Relaxed structures: Pm-3m YB6(111) on Pm-3m YPt3(111)

1 cell of YB6(111) on 1 of YPt3(111), with [01-1] along [10-1]; the film is strained by +0.1% and +0.1% in the plane and +0.0% along its normal. The learned potential PET-MAD placed the film on the substrate, for up to three pairs of terminations. DFT then relaxed up to 6 Å on each side of the interface, with the rest of the substrate held and the rest of the film rigid, and the same atoms of each slab alone.

The interface (30 B, 15 Pt and 10 Y atoms), relaxed in r2SCAN+rVV10:
55
Lattice="5.7816 0 0 -2.8908 5.007 0 0 0 34.56" pbc="T T F"
Y -0.003 3.342 6.513
Pt 1.435 0.833 6.739
Pt 4.347 0.832 6.739
Pt 2.889 3.358 6.741
Pt -1.427 2.518 9.044
Pt 1.426 2.517 9.044
Pt 0 4.988 9.045
Y 0 0.002 9.052
Pt 0 1.669 11.394
Y 2.891 1.669 11.394
Pt -1.445 4.173 11.394
Pt 1.445 4.173 11.394
Y 0 3.336 13.683
Pt 1.432 0.826 13.781
Pt 4.347 0.827 13.785
Pt 2.891 3.354 13.781
Pt 2.89 0.034 16.094
Pt 1.472 2.487 16.093
Pt 4.306 2.486 16.094
Y 2.891 5.006 16.215
B -0.003 2.32 17.754
B -0.885 3.848 17.756
B 0.88 3.848 17.753
Y 2.885 1.67 18.572
B -0.003 1.04 18.837
B -1.996 4.489 18.837
B 1.988 4.489 18.836
B 4.902 0.506 20.25
B 0.871 0.506 20.253
B 2.886 3.996 20.252
Y -0.003 3.343 20.547
B 2.015 1.163 21.221
B 3.76 1.165 21.219
B 2.888 2.677 21.219
B 2.892 0.661 22.637
B 2.023 2.167 22.638
B 3.762 2.172 22.636
Y -2.889 5.004 23.123
B -0.866 2.836 23.576
B 0.87 2.833 23.574
B 0.006 4.336 23.576
B 0.002 2.319 24.984
B -0.874 3.84 24.985
B 0.882 3.841 24.986
Y 2.892 1.667 25.426
B 0.005 0.991 25.921
B -2.025 4.506 25.922
B 2.034 4.507 25.924
B 0.86 0.493 27.376
B 4.934 0.491 27.378
B 2.894 4.018 27.378
Y -0.004 3.325 27.517
B 2.098 1.204 28.1
B 3.698 1.208 28.103
B 2.897 2.593 28.107

The strained slab of Pm-3m YB6(111) alone (30 B and 5 Y atoms), relaxed in r2SCAN+rVV10:
35
Lattice="5.7816 0 0 -2.8908 5.007 0 0 0 23.04" pbc="T T F"
B -0.008 2.407 6.445
B -0.814 3.798 6.448
B 0.794 3.799 6.445
Y 2.895 1.661 7.04
B -0.008 0.993 7.22
B -2.039 4.506 7.221
B 2.018 4.505 7.22
B 0.861 0.498 8.668
B 4.904 0.499 8.666
B 2.882 3.999 8.668
Y 0.003 3.339 9.21
B 2.01 1.155 9.627
B 3.76 1.16 9.624
B 2.886 2.676 9.627
B 2.889 0.657 11.045
B 2.021 2.162 11.044
B 3.759 2.167 11.044
Y 2.891 4.999 11.527
B -0.867 2.831 11.98
B 0.868 2.828 11.978
B 0.004 4.331 11.98
B 0 2.314 13.388
B -0.875 3.835 13.389
B 0.88 3.836 13.39
Y 2.891 1.662 13.83
B 0.003 0.986 14.325
B -2.026 4.501 14.326
B 2.032 4.501 14.328
B 0.859 0.488 15.78
B 4.932 0.486 15.782
B 2.893 4.013 15.782
Y -0.006 3.32 15.921
B 2.096 1.199 16.504
B 3.696 1.202 16.507
B 2.896 2.588 16.511
